Relaxed structures: Fm-3m CaF2(110) on Pnma K2SO4(001)

2 cells of CaF2(110) on 1 of K2SO4(001), with [001] along [010]; the film is strained by +4.6% and −3.9% in the plane and +0.6% along its normal. The learned potential PET-MAD placed the film on the substrate, for up to three pairs of terminations. DFT then relaxed up to 6 Å on each side of the interface, with the rest of the substrate held and the rest of the film rigid, and the same atoms of each slab alone.

The interface (20 Ca, 40 F, 16 K, 32 O and 8 S atoms), relaxed in r2SCAN+rVV10:
116
Lattice="5.6761 0 0 0 7.3753 0 0 0 51.2" pbc="T T F"
K 1.416 7.102 6.534
O 3.039 5.116 6.966
O 5.466 5.112 6.968
O 4.255 7.163 7.475
K 4.254 2.576 7.608
S 4.253 5.678 7.597
O 1.417 2.078 7.766
O 4.251 5.277 9.037
S 1.418 1.684 9.198
O 1.42 0.212 9.334
K 1.415 4.898 9.322
O 0.209 2.248 9.857
O 2.625 2.251 9.856
K 4.256 0.11 10.442
K 4.256 3.792 11.405
O 0.211 5.925 11.936
O 2.627 5.925 11.936
K 1.419 1.252 12.518
O 1.419 3.933 12.581
S 1.419 5.407 12.619
O 4.257 1.478 12.807
O 1.419 5.897 14.02
S 4.257 1.969 14.208
O 4.257 3.442 14.246
K 4.257 6.123 14.308
O 3.049 1.45 14.891
O 5.465 1.45 14.891
K 1.419 3.598 15.416
K 1.419 7.286 16.372
O 3.049 5.138 16.897
O 5.465 5.138 16.897
K 4.257 2.436 17.479
O 4.257 7.13 17.542
S 4.257 5.656 17.579
O 1.419 2.209 17.768
O 4.257 5.166 18.981
O 1.419 0.246 19.207
S 1.419 1.719 19.169
K 1.419 4.94 19.269
O 0.211 2.238 19.851
O 2.627 2.238 19.851
K 4.258 0.102 20.372
K 4.257 3.802 21.329
O 0.209 5.934 21.874
O 2.63 5.938 21.879
O 1.422 3.908 22.428
K 1.423 1.21 22.51
S 1.419 5.384 22.546
O 4.267 1.621 22.795
O 1.416 5.806 23.963
S 4.262 1.994 24.233
K 4.255 6.23 24.193
O 4.262 3.474 24.391
O 3.067 1.398 24.879
O 5.454 1.397 24.888
K 1.43 3.492 25.287
F 2.941 6.435 27.124
F 5.618 6.436 27.132
Ca 4.279 0.992 27.209
F 2.903 2.905 27.318
F 5.653 2.905 27.321
Ca 4.279 4.668 27.521
Ca 1.441 6.533 29.027
F 0 0.959 29.112
F 2.883 0.958 29.11
Ca 1.442 2.809 29.159
F 2.852 4.703 29.249
F 0.031 4.702 29.25
Ca 4.28 0.973 31.081
F 0.038 2.814 31.084
F 2.846 2.814 31.082
Ca 4.28 4.691 31.145
F 0.045 6.537 31.089
F 2.84 6.537 31.089
F 0.001 0.987 33.016
F 2.882 0.988 33.016
Ca 1.442 2.832 33.016
F 0.001 4.675 33.016
F 2.882 4.675 33.016
Ca 1.442 6.519 33.016
Ca 4.28 0.988 34.947
F 0.044 2.831 34.946
F 2.84 2.831 34.947
Ca 4.28 4.676 34.947
F 0.044 6.519 34.946
F 2.84 6.519 34.947
F 0.001 0.987 36.877
F 2.882 0.988 36.877
Ca 1.442 2.832 36.878
F 0.001 4.675 36.877
F 2.882 4.675 36.877
Ca 1.442 6.519 36.878
Ca 4.28 0.988 38.809
F 0.044 2.831 38.808
F 2.84 2.831 38.808
Ca 4.28 4.676 38.809
F 0.044 6.519 38.808
F 2.84 6.519 38.808
F 0.003 0.987 40.749
F 2.884 0.986 40.749
Ca 1.442 2.831 40.714
F 0.003 4.674 40.749
F 2.884 4.674 40.749
Ca 1.442 6.519 40.714
F 0.03 2.829 42.649
F 2.847 2.83 42.647
F 0.03 6.517 42.649
F 2.847 6.518 42.647
Ca 4.278 0.986 42.772
Ca 4.278 4.674 42.772
Ca 1.441 2.83 44.415
Ca 1.441 6.517 44.415
F 0.102 0.985 44.633
F 2.78 0.986 44.627
F 0.102 4.673 44.633
F 2.78 4.674 44.627

The strained slab of Fm-3m CaF2(110) alone (20 Ca and 40 F atoms), relaxed in r2SCAN+rVV10:
60
Lattice="5.6761 0 0 0 7.3753 0 0 0 30.72" pbc="T T F"
F 2.939 2.827 6.663
F 5.624 2.827 6.663
F 2.939 6.514 6.663
F 5.624 6.514 6.663
Ca 4.281 0.983 6.86
Ca 4.281 4.67 6.86
Ca 1.443 2.827 8.513
Ca 1.443 6.515 8.513
F 0.016 0.983 8.632
F 2.87 0.983 8.632
F 0.016 4.671 8.632
F 2.87 4.671 8.632
F 0.043 2.828 10.529
F 2.843 2.828 10.528
F 0.043 6.516 10.529
F 2.843 6.516 10.528
Ca 4.281 0.984 10.567
Ca 4.281 4.672 10.567
F 0.002 0.985 12.463
F 2.883 0.985 12.463
Ca 1.443 2.829 12.463
F 0.002 4.673 12.463
F 2.883 4.673 12.463
Ca 1.443 6.517 12.463
Ca 4.281 0.986 14.394
F 0.045 2.829 14.394
F 2.84 2.829 14.394
Ca 4.281 4.673 14.394
F 0.045 6.516 14.394
F 2.84 6.516 14.394
F 0.002 0.985 16.325
F 2.883 0.985 16.325
Ca 1.443 2.829 16.325
F 0.002 4.673 16.325
F 2.883 4.673 16.325
Ca 1.443 6.517 16.325
Ca 4.281 0.986 18.256
F 0.045 2.829 18.256
F 2.84 2.829 18.256
Ca 4.281 4.673 18.256
F 0.045 6.516 18.256
F 2.84 6.516 18.256
F 0.004 0.984 20.197
F 2.885 0.984 20.196
Ca 1.443 2.828 20.161
F 0.004 4.672 20.197
F 2.885 4.671 20.196
Ca 1.443 6.516 20.161
F 0.031 2.826 22.096
F 2.848 2.827 22.094
F 0.031 6.514 22.096
F 2.848 6.515 22.094
Ca 4.279 0.984 22.22
Ca 4.279 4.671 22.22
Ca 1.442 2.827 23.862
Ca 1.442 6.515 23.862
F 0.103 0.982 24.08
F 2.781 0.984 24.074
F 0.103 4.67 24.08
F 2.781 4.671 24.074
